Relaxed point defects in La4Pt6O19 (P-3m1)

Each is one defect in a periodic cell, named by the atoms that it adds and removes. Nearby atoms may have rearranged, and its site needn't be the most stable one. Unless it was free, the lattice is the bulk crystal's, which may come from another functional.

One O vacancy (La24O113Pt36, net moment 11.3 μB), relaxed in r2SCAN:
173
Lattice="0 0 -17.1747 11.0486 6.3789 -17.1747 11.0486 -6.3789 17.1747" pbc="T T T"
O 9.535 5.489 -31.171
La 9.185 5.282 -28.675
O 8.824 5.095 -26.318
Pt 12.89 3.197 -25.769
O 11.04 3.818 -25.217
O 8.875 3.365 -23.791
O 13.182 3.385 -23.795
La 11.016 4.243 -22.877
O 11.006 2.15 -21.998
O 7.352 2.458 -21.887
O 14.713 2.471 -21.926
O 13.136 5.171 -21.943
O 11.002 4.6 -20.358
Pt 7.284 2.164 -19.858
Pt 14.703 2.165 -19.918
Pt 12.849 5.327 -19.94
O 13.11 3.356 -19.667
O 8.886 3.356 -19.583
La 11 2.161 -19.404
La 18.36 2.151 -19.404
O 12.536 5.49 -18.072
O 14.705 1.799 -18.045
O 7.106 1.857 -17.93
Pt 14.708 0.022 -17.188
Pt 22.067 0.009 -17.188
Pt 7.168 0.114 -17.048
O 8.805 0.907 -16.283
O 13.181 0.884 -16.293
O 16.256 0.891 -16.302
O 11.04 4.613 -16.302
La 7.385 4.229 -14.991
O 3.728 0.294 -14.931
O 5.292 3.004 -14.931
O 11.063 0.275 -14.689
O 18.435 0.292 -14.687
O 9.484 3.04 -14.682
O 12.648 3.025 -14.687
O 16.841 3.025 -14.682
Pt 5.583 1.029 -14.603
Pt 1.892 1.05 -14.485
Pt 16.595 1.049 -14.432
Pt 9.225 1.063 -14.427
Pt 12.896 1.05 -14.419
Pt 11.072 4.24 -14.432
O 1.587 -0.902 -14.036
O 5.849 -0.894 -14.029
O 8.902 -0.887 -13.988
O 13.241 -0.906 -13.987
O 16.306 -0.923 -14.036
O 7.382 1.76 -14.029
O 14.746 1.756 -13.996
O 2.167 1.205 -12.471
O 5.241 1.227 -12.474
O 9.505 1.212 -12.418
O 12.63 1.208 -12.412
O 16.867 1.208 -12.424
O 11.07 3.925 -12.424
O 7.369 4.235 -12.37
La 1.882 -1.079 -11.513
La 5.514 -1.064 -11.531
La 9.253 -1.09 -11.491
La 12.893 -1.093 -11.494
La 16.607 -1.091 -11.513
Pt 3.706 2.113 -11.519
La 7.362 2.136 -11.531
Pt 11.063 2.118 -11.489
La 14.75 2.163 -11.501
O 3.697 0.345 -10.572
O 11.066 0.343 -10.559
O 18.422 0.339 -10.565
O 5.233 3.005 -10.572
O 9.516 3.003 -10.563
O 12.6 3.013 -10.565
O 5.151 -1.274 -9.156
O 7.362 2.555 -9.156
O 2.215 -1.273 -9.15
O 9.569 -1.272 -9.131
O 12.509 -1.276 -9.142
O 16.941 -1.282 -9.15
O 14.731 2.569 -9.143
Pt 5.522 -3.178 -8.593
Pt 9.199 -3.186 -8.585
Pt 3.688 0.003 -8.597
Pt 11.041 0.005 -8.585
Pt 18.408 -0.003 -8.594
Pt 5.524 3.183 -8.597
Pt 9.196 3.185 -8.593
O 14.727 -2.56 -8.054
O 7.359 -2.557 -8.025
O 5.153 1.277 -8.034
O 9.577 1.284 -8.025
O 12.516 1.284 -8.041
O 16.945 1.288 -8.042
O 19.878 1.277 -8.041
O 5.206 -2.989 -6.616
O 9.478 -2.996 -6.61
O 12.554 -2.996 -6.631
O 16.861 -3.019 -6.617
O 18.391 -0.351 -6.62
O 3.679 -0.335 -6.617
O 11.016 -0.331 -6.61
Pt 3.666 -2.106 -5.679
La 7.334 -2.129 -5.665
Pt 11.017 -2.108 -5.688
La 14.706 -2.136 -5.713
Pt 18.389 -2.122 -5.679
La 5.47 1.095 -5.653
La 9.194 1.092 -5.665
La 12.83 1.105 -5.682
La 16.565 1.096 -5.703
La 20.19 1.094 -5.682
O 7.324 -4.228 -4.823
O 14.688 -4.228 -4.842
O 11.02 -3.919 -4.773
O 12.587 -1.205 -4.773
O 16.821 -1.204 -4.768
O 19.948 -1.219 -4.751
O 5.231 -1.217 -4.712
O 9.454 -1.206 -4.733
O 14.693 -1.736 -3.204
O 5.755 0.93 -3.151
O 13.171 0.912 -3.194
O 16.248 0.93 -3.184
O 20.527 0.895 -3.194
O 7.315 -1.732 -3.118
O 8.84 0.91 -3.118
Pt 11.007 -4.231 -2.769
Pt 12.85 -1.038 -2.769
Pt 16.543 -1.033 -2.765
Pt 20.208 -1.058 -2.743
Pt 5.451 -1.012 -2.683
Pt 9.174 -1.044 -2.714
O 9.42 -3.026 -2.513
O 12.587 -3.015 -2.507
O 16.755 -3.002 -2.494
O 3.612 -0.252 -2.494
O 11.013 -0.266 -2.513
O 18.38 -0.273 -2.492
O 5.22 -2.994 -2.408
La 14.666 -4.215 -2.239
O 11.001 -4.598 -0.898
O 8.858 -0.862 -0.884
O 20.526 -0.876 -0.87
O 13.166 -0.85 -0.898
O 16.245 -0.843 -0.897
O 5.628 -0.704 -0.755
O 12.561 -5.473 0.829
O 14.703 -1.762 0.829
O 9.508 -5.478 0.882
O 7.3 -1.7 0.892
La 3.712 -2.131 2.183
La 11.071 -2.139 2.239
O 13.175 -3.354 2.431
O 8.976 -3.339 2.486
Pt 14.768 -2.164 2.69
Pt 7.375 -2.141 2.747
Pt 9.221 -5.315 2.755
O 11.088 -4.635 3.188
O 14.772 -2.479 4.704
O 8.951 -5.163 4.762
O 7.385 -2.458 4.757
O 3.7 -2.12 4.805
O 11.075 -2.142 4.825
Pt 7.38 -4.261 5.686
La 11.076 -4.241 5.681
O 5.841 -3.364 6.611
O 8.919 -3.376 6.616
O 13.208 -3.373 6.602
O 11.042 -3.816 8.033
Pt 12.882 -3.185 8.574
O 13.264 -5.095 9.121
La 12.886 -5.288 11.462
O 12.533 -5.478 13.97
